Relaxed surfaces of SF8 (P-1)

Miller indices refer to the conventional cell with roughly a = 4.7 Å, b = 8.1 Å, c = 12.6 Å, alpha = 103.8°, beta = 96.9°, gamma = 90.3°. A slab's termination, or an adsorbate's site, needn't be the most stable one. Unless it was free, the lattice is the bulk crystal's, which may come from another functional.

A (100) slab (96 F and 12 S atoms), relaxed in r2SCAN+rVV10:
108
Lattice="8.1448 0 0 -2.9958 12.2181 0 0 0 29.8617" pbc="T T F"
F 5.397 0.853 6.758
F 4.249 2.59 7.541
F 6.476 2.617 7.578
S 5.363 1.643 8.118
F 3.69 8.485 8.631
F 4.256 0.663 8.658
F 6.478 0.692 8.695
F 6.472 5.061 8.989
F 1.28 0.783 9.06
F 1.205 6.352 9.148
F 1.427 4.987 9.348
F 4.806 10.286 9.313
F 5.843 6.232 9.421
F 2.579 10.253 9.402
F 5.331 2.434 9.477
F 2.377 2.525 9.908
F 0.153 2.48 9.957
S 3.73 9.334 9.953
S 1.295 1.518 10.451
F 4.877 8.41 10.511
F 2.656 8.379 10.598
F 2.438 0.555 10.946
F -0.372 8.47 10.885
F 0.215 0.509 10.996
F 3.463 5.965 11.256
F 3.771 10.182 11.279
F 5.33 0.458 11.476
F 3.855 4.639 11.464
F -0.366 5.855 11.485
F 0.764 10.183 11.734
F 1.312 2.255 11.84
F -1.459 10.188 11.796
F -0.542 4.539 11.916
F 6.468 2.184 12.304
S -0.335 9.199 12.281
F 4.247 2.18 12.385
F -1.434 8.214 12.825
F 0.788 8.209 12.767
S 5.379 1.197 12.864
F 6.512 0.216 13.343
F 3.728 8.115 13.323
F 4.29 0.211 13.426
F 1.565 5.728 13.605
F 5.642 5.829 13.553
F -0.294 9.931 13.673
F 1.304 0.182 13.802
F 1.782 4.371 13.858
F 5.455 4.527 14.026
F 4.838 9.869 14.131
F 2.615 9.856 14.156
F 5.427 1.935 14.255
F 0.194 1.921 14.633
F 2.417 1.934 14.613
S 3.738 8.892 14.691
S 1.313 0.959 15.171
F 2.635 7.916 15.248
F 4.858 7.929 15.229
F -0.375 7.915 15.607
F -2.782 12.2 15.731
F -0.559 12.213 15.705
F -0.403 5.324 15.836
F 3.27 5.48 16.004
F 3.748 9.669 16.06
F 2.35 12.138 16.189
F -0.59 4.022 16.309
F 3.487 4.122 16.257
F 0.761 9.64 16.436
F 1.324 1.736 16.539
F -1.46 9.634 16.519
F 6.486 1.636 17.036
S -0.328 8.653 16.998
F 4.264 1.642 17.095
F 0.805 7.67 17.477
S 5.387 0.651 17.581
F -1.417 7.666 17.558
F 5.593 5.312 17.946
F 3.74 7.595 18.021
F 1.292 11.885 18.128
F 3.515 11.881 18.065
F 5.417 3.995 18.377
F 1.197 5.211 18.398
F -0.278 9.393 18.385
F 1.589 3.885 18.605
F -1.715 11.887 18.582
F 2.614 9.296 18.916
F 4.836 9.342 18.866
F 5.424 1.381 18.977
F 2.396 1.472 19.264
F 0.175 1.441 19.351
S 3.757 8.333 19.41
S 1.322 0.516 19.908
F 4.898 7.371 19.905
F 2.674 7.326 19.954
F -0.791 3.618 20.441
F -0.279 7.417 20.385
F 3.625 4.863 20.514
F -2.75 11.782 20.549
F -0.523 11.815 20.46
F 3.847 3.499 20.714
F 3.772 9.068 20.801
F 6.725 4.79 20.872
F 1.362 1.365 21.23
F -1.426 9.159 21.167
F 0.796 9.187 21.204
S -0.312 8.207 21.744
F -1.425 7.234 22.283
F 0.803 7.261 22.321
F -0.346 8.998 23.104

A (10-1) slab (96 F and 12 S atoms), relaxed in r2SCAN+rVV10 with the first 48 atoms held:
108
Lattice="8.1448 0 0 -3.0201 12.5347 0 0 0 28.1308" pbc="T T F"
S 3.743 11.65 11.204
F 5.742 8.403 11.267
F 5.35 2.685 11.367
F 1.385 8.3 11.351
F 6.496 4.589 11.521
F 4.273 4.625 11.562
F 2.644 10.94 12.08
F 4.866 10.953 12.053
F 6.771 0.337 12.197
F 1.605 7.197 12.181
F 5.554 7.348 12.164
S 5.389 3.882 12.387
F -0.374 11.061 12.414
F 3.788 0.431 12.569
F 1.567 0.466 12.612
F 6.505 3.14 13.211
F 4.284 3.175 13.254
F 5.426 5.08 13.409
S -0.337 12.259 13.436
F 1.301 3.269 13.626
F 3.447 8.944 13.642
F 2.408 5.201 13.743
F -0.503 8.793 13.659
F 0.185 5.188 13.77
F 0.779 11.516 14.261
F -1.444 11.552 14.302
F 2.722 0.921 14.457
F 3.667 7.841 14.472
S 1.309 4.491 14.62
F -0.69 7.738 14.556
F 3.711 11.632 14.779
F 5.612 1.02 14.925
F 7.836 1.028 14.892
F 0.212 3.78 15.498
F 2.435 3.789 15.465
F 1.317 5.711 15.611
S 6.739 0.318 15.77
F 5.718 9.605 15.833
F 5.326 3.887 15.933
F 1.361 9.502 15.918
F 4.249 5.828 16.129
F 6.472 5.791 16.088
F 2.619 12.142 16.646
F 4.842 12.155 16.62
F 1.581 8.399 16.748
F 5.53 8.55 16.73
F 6.746 1.539 16.764
S 5.365 5.084 16.953
F 5.423 1.336 6.82
F 4.324 3.267 6.937
F 6.549 3.256 6.854
S 5.466 2.585 7.776
F -0.378 9.816 7.804
F 0.807 11.691 7.957
F -1.418 11.774 7.989
F 6.606 1.9 8.617
F 4.385 1.912 8.702
F 5.509 3.835 8.732
S -0.32 11.017 8.821
F 1.397 2.136 8.967
F -0.478 7.545 9.144
F 0.285 4.052 9.153
F 2.51 4.054 9.189
F 4.522 6.478 9.355
F -1.444 10.335 9.687
F 0.778 10.255 9.656
F -0.262 12.218 9.836
S 1.384 3.319 10.006
F 3.407 7.017 10.003
F -0.639 6.545 10.107
F 3.735 10.432 10.209
F 4.84 12.361 10.326
F 2.615 12.351 10.359
F 0.26 2.585 10.829
F 2.481 2.579 10.858
F 1.369 4.503 11.042
F -0.421 12.254 17.012
F 3.747 1.619 17.217
F 1.527 1.661 17.245
F 6.483 4.343 17.775
F 4.26 4.376 17.82
F 5.401 6.278 17.982
S 2.634 0.895 18.062
F 3.57 10.092 18.136
F 1.261 4.512 18.265
F 2.405 6.424 18.286
F 0.184 6.459 18.272
F -0.645 9.88 18.316
F 3.709 8.885 18.825
F 3.739 0.13 18.875
F 1.515 0.172 18.901
F 2.667 2.065 19.113
F -1.081 8.842 19.143
S 1.276 5.791 19.184
F 6.712 0.359 19.414
F -0.37 2.317 19.412
F 5.552 2.26 19.474
F 2.374 5.122 20.091
F 0.147 5.162 20.08
F 1.295 7.069 20.101
F 1.346 10.17 20.076
S 6.704 1.63 20.342
F 5.384 10.754 20.435
F 2.419 10.362 20.951
F 7.858 1.006 21.209
F 5.633 0.947 21.268
F 6.696 2.902 21.269
F 5.236 9.676 21.311

A (101) slab (96 F and 12 S atoms), relaxed in r2SCAN+rVV10 with the first 40 atoms held:
108
Lattice="8.1448 0 0 -2.9715 13.6398 0 0 0 27.3039" pbc="T T F"
F 2.378 12.082 10.997
F 3.759 7.132 11.128
F 1.341 0.013 11.979
F -0.25 8.703 12.111
F 1.302 13.392 12.441
F 3.525 13.393 12.386
F 2.641 8.462 12.524
F 4.864 8.49 12.506
F 7.479 2.224 12.553
F 3.691 2.357 12.559
F -0.478 3.608 12.593
S 2.418 12.288 12.556
F 3.471 3.732 12.681
S 3.768 7.375 12.682
F 1.312 11.182 12.727
F 3.534 11.185 12.671
F 4.891 6.288 12.846
F 2.668 6.26 12.857
F -1.67 11.003 13.066
F -0.349 6.127 13.187
F 2.454 12.493 14.117
F 3.775 7.616 14.238
F -0.563 12.359 14.447
F 5.359 12.332 14.458
F 1.605 1.247 14.623
F -1.429 7.435 14.633
F 0.793 7.438 14.577
S -1.663 11.245 14.622
F 5.554 1.371 14.711
F 1.385 2.622 14.745
S -0.313 6.332 14.748
F 5.742 2.756 14.751
F 5.385 10.129 14.798
F -0.536 10.157 14.78
F 0.803 5.228 14.863
F 6.725 5.227 14.918
F 2.354 9.917 15.193
F 3.735 4.967 15.325
F -1.655 11.487 16.176
F -0.274 6.538 16.307
F 5.391 0.565 6.729
F 3.73 9.279 6.853
F 4.277 1.876 8.139
F 6.504 1.899 8.118
F 4.864 10.623 8.216
S 5.403 0.788 8.285
F 2.637 10.605 8.265
F -0.345 4.327 8.38
F -0.234 5.72 8.412
S 3.763 9.516 8.406
F 3.556 13.336 8.434
F 1.335 13.312 8.453
F 3.213 5.837 8.611
F 2.66 8.406 8.597
F 4.882 8.42 8.551
F 3.583 4.495 8.739
F -1.633 13.191 8.865
F -0.348 8.361 8.982
F 5.414 1.012 9.845
F 3.794 9.754 9.962
F 0.211 0.864 10.263
F 2.435 0.9 10.259
F 0.794 9.648 10.39
S -1.633 13.42 10.422
F 5.678 3.531 10.502
S -0.3 8.53 10.547
F -1.43 9.621 10.465
F 1.521 3.396 10.564
F 5.942 4.902 10.564
F 0.826 7.433 10.63
F -0.504 12.335 10.578
F 5.418 12.3 10.587
F 1.357 4.773 10.737
F -1.395 7.409 10.702
F 3.719 0.206 16.567
F 3.499 11.21 16.602
F 7.279 0.078 16.74
F 3.555 1.584 16.74
F 2.608 6.284 16.726
F 4.831 6.32 16.717
F 1.278 11.186 16.674
F 7.543 1.449 16.802
F 3.535 8.998 16.839
S 2.405 10.09 16.757
S 3.738 5.199 16.882
F 1.311 8.971 16.914
F 2.641 4.08 17.045
F 4.865 4.116 17.041
F -1.689 8.865 17.342
F -0.338 3.967 17.459
F 2.453 10.259 18.322
F 3.737 5.428 18.439
F 1.494 0.485 18.565
F -0.555 10.214 18.707
F -1.108 12.782 18.692
F 5.367 10.199 18.753
F 5.421 0.652 18.924
F 0.77 5.308 18.851
F 6.693 5.283 18.87
S -1.658 9.104 18.898
F 2.339 12.9 18.892
S -0.327 4.192 19.019
F -0.532 8.014 19.039
F 5.385 7.997 19.088
F 0.799 3.103 19.165
F 6.717 3.081 19.186
F -1.626 9.34 20.451
F -0.315 4.415 20.575
